Relaxed structures: Fm-3m NaI(110) on I-42d AgInS2(101)

4 cells of NaI(110) on 3 of AgInS2(101), with [1-11] along [1-3-1]; the film is strained by −0.7% and −2.3% in the plane and +1.4% along its normal. The learned potential PET-MAD placed the film on the substrate, for up to three pairs of terminations. DFT then relaxed up to 6 Å on each side of the interface, with the rest of the substrate held and the rest of the film rigid, and the same atoms of each slab alone.

The interface (30 Ag, 32 I, 30 In, 32 Na and 60 S atoms), relaxed in r2SCAN+rVV10:
184
Lattice="8.8153 6.3365 0 -8.8153 6.3365 0 0 0 56" pbc="T T F"
S -6.958 7.356 6.545
S -1.082 7.356 6.545
S 4.795 7.356 6.545
Ag -2.833 5.902 7.16
Ag 3.044 5.902 7.16
Ag 0.106 12.238 7.16
Ag 0.291 2.361 7.898
Ag -2.648 8.698 7.898
Ag 3.229 8.698 7.898
S -4.55 4.72 8.277
S 1.327 4.72 8.277
S -1.611 11.057 8.277
In -5.962 6.768 8.684
In -0.085 6.768 8.684
In 5.792 6.768 8.684
S -1.586 2.314 9.487
S -4.524 8.65 9.487
S 1.353 8.65 9.487
In -2.938 4.29 10.133
In 2.939 4.29 10.133
In 0.001 10.626 10.133
S -7.326 6.169 10.697
S -1.449 6.169 10.697
S 4.428 6.169 10.697
Ag 0 1.772 11.414
Ag -2.938 8.108 11.414
Ag 2.938 8.108 11.414
S -4.348 3.697 12.065
S 1.529 3.696 12.065
S -1.409 10.033 12.065
Ag -5.877 5.621 12.715
Ag 0 5.621 12.715
Ag 5.877 5.621 12.715
S -1.469 1.238 13.419
S -4.408 7.574 13.419
S 1.469 7.574 13.419
In -2.938 3.134 14.017
In 2.938 3.134 14.017
In 0 9.471 14.017
S -1.529 5.059 14.668
S 4.348 5.059 14.668
S 1.409 11.396 14.668
In 0 0.647 15.319
In -2.938 6.984 15.319
In 2.938 6.984 15.319
S 1.469 2.544 15.916
S -1.469 8.881 15.916
S 4.408 8.881 15.916
Ag -5.877 4.497 16.62
Ag 0 4.497 16.62
Ag 5.877 4.497 16.62
S -4.348 6.422 17.271
S 1.529 6.422 17.271
S 7.406 6.422 17.271
Ag -5.877 8.347 17.922
Ag 0 8.347 17.922
Ag 5.877 8.347 17.922
S -1.469 3.963 18.626
S 4.408 3.963 18.626
S 1.469 10.299 18.626
In -2.938 5.86 19.224
In 2.938 5.86 19.224
In 0 12.196 19.224
S 1.409 1.448 19.875
S -1.529 7.785 19.875
S 4.348 7.785 19.875
In 0 3.373 20.525
In -2.938 9.709 20.525
In 2.938 9.709 20.525
S -4.408 5.27 21.123
S 1.469 5.27 21.123
S -1.469 11.606 21.123
Ag -5.877 7.222 21.827
Ag 0 7.222 21.827
Ag 5.877 7.222 21.827
S -1.409 2.811 22.478
S -4.348 9.147 22.478
S 1.529 9.147 22.478
Ag -2.938 4.735 23.129
Ag 2.938 4.735 23.129
Ag 0 11.072 23.129
S -7.346 6.688 23.833
S -1.469 6.688 23.833
S 4.408 6.688 23.833
In 0 2.248 24.43
In -2.938 8.585 24.43
In 2.938 8.585 24.43
S -4.468 4.173 25.081
S 1.409 4.173 25.081
S -1.529 10.51 25.081
In -5.877 6.098 25.732
In 0 6.098 25.732
In 5.877 6.098 25.732
S -4.434 8.016 26.336
S -1.427 1.607 26.362
S 1.461 7.995 26.353
Ag -2.927 3.546 27.01
Ag 2.856 3.609 27.117
Ag -0.13 9.876 27.124
S -7.305 5.478 27.641
S -1.488 5.561 27.618
S 4.483 5.492 27.657
Ag 2.817 7.286 28.4
Ag -3.054 7.422 28.385
Ag -0.187 0.869 28.496
S 1.248 2.964 28.964
S 4.393 9.273 28.982
S -1.523 9.338 29.195
In -5.759 4.992 29.484
In -0.095 4.98 29.554
In 5.807 4.948 29.674
S 1.419 6.715 30.44
S -4.484 6.886 30.418
S 7.298 6.703 30.589
In -2.781 2.462 30.759
In 2.881 2.498 30.773
In 0.321 8.865 30.759
S 3.931 4.644 31.205
S -1.707 4.561 31.389
S 1.722 10.724 31.425
I 0.955 2.165 32.991
Na -3.996 5.469 32.989
Na 0.351 5.306 33.225
I 4.691 8.366 33.314
Na 0.257 11.818 33.39
Na 4.787 5.113 33.681
I 0.031 8.402 33.66
I -3.928 8.39 33.839
I -6.272 5.263 35.648
Na -1.949 2.149 35.72
I -1.851 5.182 35.673
I 2.48 5.339 35.715
Na 2.467 8.5 35.678
Na 2.577 2.107 35.755
I 7.015 5.386 35.752
Na -1.927 8.383 36
Na -4.086 5.286 37.949
I 0.324 2.119 37.982
Na 0.296 5.278 38.001
Na 4.709 5.304 38.014
I 4.697 8.457 38.006
Na 0.393 11.633 38.011
I -4.118 8.47 38.143
I 0.34 8.46 38.068
Na -1.887 2.124 40.329
Na 2.521 2.124 40.329
I -6.295 5.293 40.329
I -1.887 5.293 40.329
I 2.521 5.293 40.329
I 6.928 5.293 40.329
Na -1.887 8.461 40.329
Na 2.521 8.461 40.329
I 0.317 2.124 42.617
Na -4.091 5.293 42.617
Na 0.317 5.293 42.617
Na 4.725 5.293 42.617
I -4.091 8.461 42.617
I 0.317 8.461 42.617
I 4.725 8.461 42.617
Na 0.317 11.629 42.617
Na -1.887 2.124 44.904
Na 2.521 2.124 44.904
I -6.295 5.293 44.904
I -1.887 5.293 44.904
I 2.521 5.293 44.904
I 6.928 5.293 44.904
Na -1.887 8.461 44.904
Na 2.521 8.461 44.904
I 0.316 2.126 47.149
I -4.092 8.462 47.149
I 0.316 8.462 47.149
I 4.723 8.462 47.149
Na -4.086 5.295 47.281
Na 0.322 5.295 47.281
Na 4.73 5.295 47.281
Na 0.322 11.632 47.281
Na -1.89 2.129 49.259
Na 2.517 2.129 49.259
Na -1.89 8.466 49.259
Na 2.517 8.466 49.259
I -6.292 5.294 49.518
I -1.885 5.294 49.518
I 2.523 5.294 49.518
I 6.931 5.294 49.518

The strained slab of Fm-3m NaI(110) alone (32 I and 32 Na atoms), relaxed in r2SCAN+rVV10:
64
Lattice="8.8153 6.3365 0 -8.8153 6.3365 0 0 0 30.24" pbc="T T F"
I 0.318 2.129 7.08
I -4.09 8.466 7.08
I 0.318 8.466 7.08
I 4.726 8.466 7.08
Na -4.094 5.299 7.363
Na 0.313 5.299 7.363
Na 4.721 5.299 7.363
Na 0.313 11.636 7.363
Na -1.885 2.129 9.309
Na 2.522 2.129 9.309
Na -1.885 8.465 9.309
Na 2.522 8.465 9.309
I -6.296 5.298 9.474
I -1.888 5.298 9.474
I 2.519 5.298 9.474
I 6.927 5.298 9.474
I 0.317 2.128 11.681
Na -4.091 5.296 11.739
Na 0.316 5.295 11.739
Na 4.724 5.295 11.739
I -4.09 8.464 11.681
I 0.317 8.464 11.681
I 4.725 8.464 11.681
Na 0.316 11.632 11.739
Na -1.886 2.129 13.971
Na 2.522 2.129 13.971
I -6.294 5.297 13.971
I -1.886 5.297 13.971
I 2.522 5.297 13.971
I 6.929 5.297 13.971
Na -1.886 8.465 13.971
Na 2.521 8.465 13.971
I 0.318 2.129 16.258
Na -4.09 5.297 16.258
Na 0.318 5.297 16.258
Na 4.725 5.297 16.258
I -4.09 8.465 16.258
I 0.318 8.465 16.258
I 4.725 8.465 16.258
Na 0.318 11.633 16.258
Na -1.886 2.129 18.546
Na 2.522 2.129 18.546
I -6.294 5.297 18.546
I -1.886 5.297 18.546
I 2.522 5.297 18.546
I 6.929 5.297 18.546
Na -1.886 8.465 18.546
Na 2.521 8.465 18.546
I 0.317 2.131 20.79
I -4.091 8.467 20.79
I 0.316 8.467 20.79
I 4.724 8.467 20.79
Na -4.085 5.3 20.923
Na 0.323 5.3 20.923
Na 4.73 5.3 20.923
Na 0.323 11.636 20.923
Na -1.89 2.134 22.9
Na 2.518 2.134 22.9
Na -1.89 8.47 22.9
Na 2.518 8.47 22.9
I -6.292 5.299 23.16
I -1.884 5.299 23.16
I 2.524 5.299 23.16
I 6.931 5.299 23.16

The interface (30 Ag, 32 I, 30 In, 32 Na and 60 S atoms), relaxed in r2SCAN+rVV10:
184
Lattice="8.8153 6.3365 0 -8.8153 6.3365 0 0 0 56" pbc="T T F"
S -4.534 4.84 6.577
S 1.343 4.84 6.577
S -1.595 11.176 6.577
S -1.465 2.443 7.482
S -4.404 8.779 7.482
S 1.473 8.779 7.482
In -5.5 6.646 7.78
In 0.377 6.646 7.78
In 6.254 6.646 7.78
In -2.928 4.234 8.295
In 2.949 4.234 8.295
In 0.01 10.57 8.295
S -7.504 6.24 9.09
S -1.627 6.24 9.09
S 4.25 6.24 9.09
Ag -0.201 1.953 9.6
Ag -3.14 8.29 9.6
Ag 2.737 8.29 9.6
S -4.314 3.68 10.311
S 1.563 3.679 10.311
S -1.376 10.016 10.311
Ag -5.857 5.591 10.93
Ag 0.02 5.591 10.93
Ag 5.897 5.591 10.93
S -1.469 1.238 11.682
S -4.408 7.574 11.682
S 1.469 7.574 11.682
In -2.938 3.134 12.28
In 2.938 3.134 12.28
In 0 9.471 12.28
S -1.529 5.059 12.93
S 4.348 5.059 12.93
S 1.409 11.396 12.93
In 0 0.647 13.581
In -2.938 6.984 13.581
In 2.938 6.984 13.581
S 1.469 2.544 14.179
S -1.469 8.881 14.179
S 4.408 8.881 14.179
Ag -5.877 4.497 14.883
Ag 0 4.497 14.883
Ag 5.877 4.497 14.883
S -4.348 6.422 15.534
S 1.529 6.422 15.534
S 7.406 6.422 15.534
Ag -5.877 8.347 16.184
Ag 0 8.347 16.184
Ag 5.877 8.347 16.184
S -1.469 3.963 16.889
S 4.408 3.963 16.889
S 1.469 10.299 16.889
In -2.938 5.86 17.486
In 2.938 5.86 17.486
In 0 12.196 17.486
S 1.409 1.448 18.137
S -1.529 7.785 18.137
S 4.348 7.785 18.137
In 0 3.373 18.788
In -2.938 9.709 18.788
In 2.938 9.709 18.788
S -4.408 5.27 19.386
S 1.469 5.27 19.386
S -1.469 11.606 19.386
Ag -5.877 7.222 20.09
Ag 0 7.222 20.09
Ag 5.877 7.222 20.09
S -1.409 2.811 20.74
S -4.348 9.147 20.74
S 1.529 9.147 20.74
Ag -2.938 4.735 21.391
Ag 2.938 4.735 21.391
Ag 0 11.072 21.391
S -7.346 6.688 22.095
S -1.469 6.688 22.095
S 4.408 6.688 22.095
In 0 2.248 22.693
In -2.938 8.585 22.693
In 2.938 8.585 22.693
S -4.468 4.173 23.344
S 1.409 4.173 23.344
S -1.529 10.51 23.344
In -5.877 6.098 23.995
In 0 6.098 23.995
In 5.877 6.098 23.995
S -1.469 1.659 24.592
S -4.408 7.995 24.592
S 1.469 7.995 24.592
Ag -2.938 3.611 25.296
Ag 2.938 3.611 25.296
Ag 0 9.948 25.296
S -7.286 5.536 25.947
S -1.409 5.536 25.947
S 4.468 5.536 25.947
Ag -0.005 1.129 26.59
Ag -3.06 7.371 26.667
Ag 2.832 7.371 26.677
S -1.518 9.34 27.231
S 4.377 9.335 27.248
S 1.508 3.044 27.329
In -5.914 4.889 27.889
In 0.005 4.929 27.861
In 5.911 4.935 27.857
S 7.382 6.816 28.588
S 1.252 6.916 28.618
S -4.496 6.772 28.655
In -2.908 2.415 29.109
In 2.966 2.436 29.257
In -0.282 8.776 29.296
S 4.431 4.385 29.743
S -1.611 4.451 29.686
S 1.312 10.69 29.745
Ag 3.204 6.595 30.032
Ag 0.21 0.271 30.511
Ag -3.078 6.332 30.763
Ag 3.108 9.556 30.83
Ag 0.193 3.483 30.94
S 4.886 8 31.186
S -1.584 8.277 31.273
S 1.916 1.888 31.412
Ag -2.674 10.473 31.7
I -4.483 5.258 33.128
Na -4.715 8.378 33.285
I -0.268 11.609 33.264
I -0.063 5.139 33.478
Na -0.107 8.289 33.503
Na 0 2.011 33.641
I 4.234 5.156 33.58
Na 4.408 8.371 33.755
Na -6.726 5.22 35.541
Na -2.337 5.228 35.585
Na 6.492 5.182 35.701
I -2.354 8.363 35.656
I 2.077 8.408 35.7
I -2.247 2.046 35.821
I 2.145 1.976 35.803
Na 2.048 5.147 35.756
I -4.519 5.185 37.944
I -0.127 5.213 38.014
I 4.296 5.206 38.028
Na -4.47 8.357 38.014
Na -0.147 8.368 37.984
Na 4.296 8.37 38.033
I -0.093 11.521 37.968
Na -0.069 2.028 38.058
I -2.307 2.029 40.3
I 2.1 2.029 40.3
Na -6.715 5.197 40.3
Na -2.307 5.197 40.3
Na 2.1 5.197 40.3
Na 6.508 5.197 40.3
I -2.307 8.365 40.3
I 2.1 8.365 40.3
Na -0.103 2.029 42.588
I -4.511 5.197 42.588
I -0.103 5.197 42.588
I 4.304 5.197 42.588
Na -4.511 8.365 42.588
Na -0.103 8.365 42.588
Na 4.304 8.365 42.588
I -0.103 11.534 42.588
I -2.307 2.029 44.875
I 2.1 2.029 44.875
Na -6.715 5.197 44.875
Na -2.307 5.197 44.875
Na 2.1 5.197 44.875
Na 6.508 5.197 44.875
I -2.307 8.365 44.875
I 2.1 8.365 44.875
I -4.512 5.199 47.12
I -0.105 5.199 47.12
I 4.303 5.199 47.12
I -0.105 11.535 47.12
Na -0.099 2.032 47.252
Na -4.506 8.368 47.252
Na -0.099 8.368 47.252
Na 4.309 8.368 47.252
Na -6.718 5.202 49.23
Na -2.311 5.202 49.23
Na 2.097 5.202 49.23
Na 6.505 5.202 49.23
I -2.305 2.031 49.489
I 2.103 2.031 49.489
I -2.305 8.367 49.489
I 2.103 8.367 49.489
